Relaxed structures: AgAlO2

In AgAlO2, one O atom in 26 was replaced by P, S or Se. All runs used one cell of 52 atoms, in which the atoms and the lattice relaxed.

AgAlO2 (R-3m), relaxed in PBE0:
{"group": "R-3m", "cell": {"a": 2.888, "c": 18.328}, "sites": [["Ag", "3a", 0, 0, 0], ["Al", "3b", 0, 0, 0.5], ["O", "6c", 0, 0, 0.1147]]}

P substituting for O in AgAlO2 (R-3m), 1 in 26, spin-polarized, relaxed in r2SCAN:
{"group": "R3", "cell": {"a": 10.446, "c": 18.705}, "sites": [["Ag", "3a", 0, 0, 0.744], ["Ag", "9b", 0.0305, 0.5914, 0.4397], ["Ag", "9b", 0.0512, 0.1794, 0.1049], ["Ag", "9b", 0.1047, 0.362, 0.4366], ["Ag", "9b", 0.1811, 0.1292, 0.435], ["Al", "3a", 0, 0, 0.2708], ["Al", "9b", 0.0269, 0.5875, 0.937], ["Al", "9b", 0.0498, 0.1794, 0.5973], ["Al", "9b", 0.1031, 0.3597, 0.9374], ["Al", "9b", 0.1926, 0.1381, 0.9436], ["O", "3a", 0, 0, 0.6386], ["O", "9b", 0.0206, 0.5884, 0.5556], ["O", "9b", 0.034, 0.5943, 0.3229], ["O", "9b", 0.0493, 0.1776, 0.2192], ["O", "9b", 0.05, 0.177, 0.9896], ["O", "9b", 0.1001, 0.3566, 0.5531], ["O", "9b", 0.1035, 0.3605, 0.3207], ["O", "9b", 0.1783, 0.1274, 0.3227], ["O", "9b", 0.1855, 0.1331, 0.5473], ["P", "3a", 0, 0, 0.8586]]}

P substituting for O in AgAlO2 (R-3m), 1 in 26, spin-polarized, relaxed in PBEsol:
{"group": "R3", "cell": {"a": 10.449, "c": 18.584}, "sites": [["Ag", "3a", 0, 0, 0.7171], ["Ag", "9b", 0.0291, 0.4383, 0.3583], ["Ag", "9b", 0.0519, 0.8706, 0.0266], ["Ag", "9b", 0.1062, 0.7418, 0.3553], ["Ag", "9b", 0.1795, 0.0512, 0.3566], ["Al", "3a", 0, 0, 0.1909], ["Al", "9b", 0.0262, 0.4364, 0.8576], ["Al", "9b", 0.0544, 0.8622, 0.5176], ["Al", "9b", 0.1061, 0.746, 0.8579], ["Al", "9b", 0.1796, 0.05, 0.8644], ["O", "3a", 0, 0, 0.8227], ["O", "9b", 0.0237, 0.4336, 0.2425], ["O", "9b", 0.0273, 0.4365, 0.4737], ["O", "9b", 0.0508, 0.8724, 0.1385], ["O", "9b", 0.0524, 0.8669, 0.9146], ["O", "9b", 0.099, 0.7449, 0.2399], ["O", "9b", 0.1065, 0.7388, 0.4715], ["O", "9b", 0.1774, 0.0501, 0.4711], ["O", "9b", 0.1777, 0.0492, 0.2428], ["P", "3a", 0, 0, 0.6022]]}

P substituting for O in AgAlO2 (R-3m), 1 in 26, spin-polarized, relaxed in r2SCAN+D4:
{"group": "R3", "cell": {"a": 10.408, "c": 18.658}, "sites": [["Ag", "3a", 0, 0, 0.7176], ["Ag", "9b", 0.0286, 0.438, 0.3583], ["Ag", "9b", 0.0519, 0.8708, 0.0266], ["Ag", "9b", 0.1057, 0.742, 0.3552], ["Ag", "9b", 0.1795, 0.0512, 0.3566], ["Al", "3a", 0, 0, 0.1908], ["Al", "9b", 0.0263, 0.4364, 0.8575], ["Al", "9b", 0.0545, 0.862, 0.5179], ["Al", "9b", 0.1061, 0.7459, 0.8578], ["Al", "9b", 0.1795, 0.0499, 0.8643], ["O", "3a", 0, 0, 0.8229], ["O", "9b", 0.0234, 0.4335, 0.2419], ["O", "9b", 0.0273, 0.4368, 0.4741], ["O", "9b", 0.0509, 0.8725, 0.1388], ["O", "9b", 0.0525, 0.8669, 0.9143], ["O", "9b", 0.0989, 0.7449, 0.2394], ["O", "9b", 0.1064, 0.739, 0.4719], ["O", "9b", 0.1771, 0.05, 0.4718], ["O", "9b", 0.1776, 0.0493, 0.2424], ["P", "3a", 0, 0, 0.603]]}

P substituting for O in AgAlO2 (R-3m), 1 in 26, spin-polarized, relaxed in PBE0:
{"group": "R3", "cell": {"a": 10.473, "c": 18.656}, "sites": [["Ag", "3a", 0, 0, 0.719], ["Ag", "9b", 0.0299, 0.4391, 0.3581], ["Ag", "9b", 0.0519, 0.8707, 0.0267], ["Ag", "9b", 0.1072, 0.7416, 0.3547], ["Ag", "9b", 0.1795, 0.0512, 0.3566], ["Al", "3a", 0, 0, 0.1908], ["Al", "9b", 0.0264, 0.4364, 0.8574], ["Al", "9b", 0.0546, 0.8614, 0.5175], ["Al", "9b", 0.1062, 0.7459, 0.8579], ["Al", "9b", 0.1796, 0.0497, 0.8646], ["O", "3a", 0, 0, 0.8242], ["O", "9b", 0.0236, 0.4338, 0.2417], ["O", "9b", 0.0272, 0.4369, 0.4742], ["O", "9b", 0.0509, 0.8727, 0.1387], ["O", "9b", 0.0526, 0.8665, 0.9146], ["O", "9b", 0.0992, 0.7448, 0.2389], ["O", "9b", 0.1064, 0.7389, 0.4717], ["O", "9b", 0.1765, 0.0496, 0.4717], ["O", "9b", 0.1775, 0.0492, 0.2424], ["P", "3a", 0, 0, 0.604]]}

S substituting for O in AgAlO2 (R-3m), 1 in 26, relaxed in r2SCAN:
{"group": "R3", "cell": {"a": 10.455, "c": 18.601}, "sites": [["Ag", "3a", 0, 0, 0.0977], ["Ag", "9b", 0.0263, 0.4362, 0.7429], ["Ag", "9b", 0.0515, 0.8711, 0.4108], ["Ag", "9b", 0.1033, 0.7426, 0.7407], ["Ag", "9b", 0.1793, 0.0509, 0.742], ["Al", "3a", 0, 0, 0.5757], ["Al", "9b", 0.0261, 0.4367, 0.2424], ["Al", "9b", 0.0548, 0.8622, 0.9047], ["Al", "9b", 0.1062, 0.7458, 0.2427], ["Al", "9b", 0.179, 0.0495, 0.2477], ["O", "3a", 0, 0, 0.204], ["O", "9b", 0.0217, 0.4325, 0.6271], ["O", "9b", 0.0267, 0.4366, 0.8584], ["O", "9b", 0.0507, 0.8724, 0.5237], ["O", "9b", 0.052, 0.8681, 0.2978], ["O", "9b", 0.0977, 0.7443, 0.6252], ["O", "9b", 0.1058, 0.7394, 0.8567], ["O", "9b", 0.1779, 0.0491, 0.6273], ["O", "9b", 0.178, 0.0506, 0.8572], ["S", "3a", 0, 0, 0.9807]]}

Se substituting for O in AgAlO2 (R-3m), 1 in 26, relaxed in r2SCAN:
{"group": "R3", "cell": {"a": 10.477, "c": 18.69}, "sites": [["Ag", "3a", 0, 0, 0.7418], ["Ag", "9b", 0.0287, 0.5912, 0.4398], ["Ag", "9b", 0.0508, 0.1793, 0.1049], ["Ag", "9b", 0.1034, 0.3605, 0.4365], ["Ag", "9b", 0.181, 0.1293, 0.435], ["Al", "3a", 0, 0, 0.271], ["Al", "9b", 0.0273, 0.587, 0.937], ["Al", "9b", 0.0492, 0.1793, 0.5968], ["Al", "9b", 0.1032, 0.3595, 0.9374], ["Al", "9b", 0.1934, 0.7219, 0.6103], ["O", "3a", 0, 0, 0.6374], ["O", "9b", 0.0191, 0.5887, 0.5557], ["O", "9b", 0.0351, 0.5948, 0.3232], ["O", "9b", 0.0486, 0.1774, 0.2194], ["O", "9b", 0.0501, 0.1777, 0.9896], ["O", "9b", 0.0993, 0.3551, 0.5529], ["O", "9b", 0.1036, 0.3606, 0.3209], ["O", "9b", 0.1782, 0.1273, 0.3227], ["O", "9b", 0.1858, 0.1332, 0.5473], ["Se", "3a", 0, 0, 0.8615]]}

Se substituting for O in AgAlO2 (R-3m), 1 in 26, relaxed in r2SCAN+D4:
{"group": "R3", "cell": {"a": 10.436, "c": 18.647}, "sites": [["Ag", "3a", 0, 0, 0.7196], ["Ag", "9b", 0.0271, 0.4367, 0.3583], ["Ag", "9b", 0.0517, 0.8707, 0.0266], ["Ag", "9b", 0.1041, 0.7422, 0.3551], ["Ag", "9b", 0.1793, 0.0509, 0.3567], ["Al", "3a", 0, 0, 0.1906], ["Al", "9b", 0.0263, 0.4367, 0.8575], ["Al", "9b", 0.0553, 0.8601, 0.5178], ["Al", "9b", 0.1069, 0.7463, 0.8579], ["Al", "9b", 0.1792, 0.0492, 0.8648], ["O", "3a", 0, 0, 0.8241], ["O", "9b", 0.0217, 0.4323, 0.2421], ["O", "9b", 0.0271, 0.4369, 0.4739], ["O", "9b", 0.0507, 0.8727, 0.1387], ["O", "9b", 0.0525, 0.8665, 0.9144], ["O", "9b", 0.0971, 0.7447, 0.2393], ["O", "9b", 0.107, 0.7381, 0.4715], ["O", "9b", 0.1773, 0.0486, 0.2423], ["O", "9b", 0.1779, 0.0502, 0.4718], ["Se", "3a", 0, 0, 0.5998]]}
